Relaxed point defects in ZrNpC2 (R-3m)

Each is one defect in a periodic cell, named by the atoms that it adds and removes. Nearby atoms may have rearranged, and its site needn't be the most stable one. Unless it was free, the lattice is the bulk crystal's, which may come from another functional.

One C vacancy (C35Np18Zr18, net moment 1.8 μB), relaxed in r2SCAN:
71
Lattice="10.1795 0 0 -5.0898 -8.8157 0 -16.9659 -7.8362 -11.5301" pbc="T T T"
Zr -11.876 -10.775 -11.527
C -16.965 -15.667 -10.162
C -13.573 -15.672 -10.177
C -10.182 -15.672 -10.173
C -11.877 -12.757 -10.154
C -15.273 -12.737 -10.162
C -8.48 -12.736 -10.164
C -13.592 -9.784 -10.153
C -10.16 -9.783 -10.154
C -6.788 -9.793 -10.173
Np -15.272 -14.691 -8.666
Np -11.877 -14.695 -8.694
Np -8.481 -14.691 -8.666
Np -13.576 -11.756 -8.663
Np -10.176 -11.756 -8.663
Np -6.787 -11.757 -8.666
Np -11.876 -8.812 -8.663
Np -8.481 -8.814 -8.694
Np -5.093 -8.814 -8.693
C -11.877 -10.775 -7.168
C -8.462 -10.767 -7.154
C -5.111 -10.767 -7.154
C -10.162 -7.822 -7.154
C -3.41 -7.822 -7.154
C -8.487 -4.92 -7.154
C -5.086 -4.919 -7.154
C -1.697 -4.898 -7.172
Zr -11.876 -12.742 -5.784
Zr -8.484 -12.733 -5.784
Zr -5.09 -12.734 -5.784
Zr -10.172 -9.791 -5.784
Zr -3.401 -9.791 -5.785
Zr -1.697 -6.856 -5.784
Zr -6.787 -9.905 -5.733
Zr -8.578 -6.802 -5.733
Zr -4.996 -6.801 -5.733
C -10.181 -11.753 -4.402
C -3.392 -11.754 -4.401
C -6.788 -11.742 -4.418
C -8.472 -8.809 -4.433
C -5.102 -8.808 -4.434
C -1.697 -8.817 -4.401
C -6.787 -5.89 -4.433
C -3.404 -5.882 -4.418
C 0.01 -5.883 -4.418
Np -8.492 -10.775 -2.887
Np -5.084 -10.775 -2.892
Np -1.695 -10.776 -2.895
Np -6.788 -7.835 -2.922
Np -3.39 -7.841 -2.892
Np -0.003 -7.843 -2.89
Np -5.094 -4.89 -2.887
Np -1.698 -4.897 -2.899
Np 1.701 -4.891 -2.89
C -5.09 -6.857 -1.402
C -1.697 -6.859 -1.391
C 1.696 -6.856 -1.399
C -3.397 -3.916 -1.384
C 0.002 -3.917 -1.391
C 3.394 -3.917 -1.383
C -1.696 -0.979 -1.402
C 1.696 -0.979 -1.393
C 5.089 -0.98 -1.383
Zr -5.092 -8.814 -0.034
Zr -1.697 -8.815 -0.015
Zr 1.699 -8.814 -0.019
Zr -3.394 -5.877 -0.017
Zr -0.001 -5.877 -0.017
Zr 3.393 -5.88 -0.019
Zr -1.697 -2.938 -0.017
Zr 1.696 -2.938 -0.015
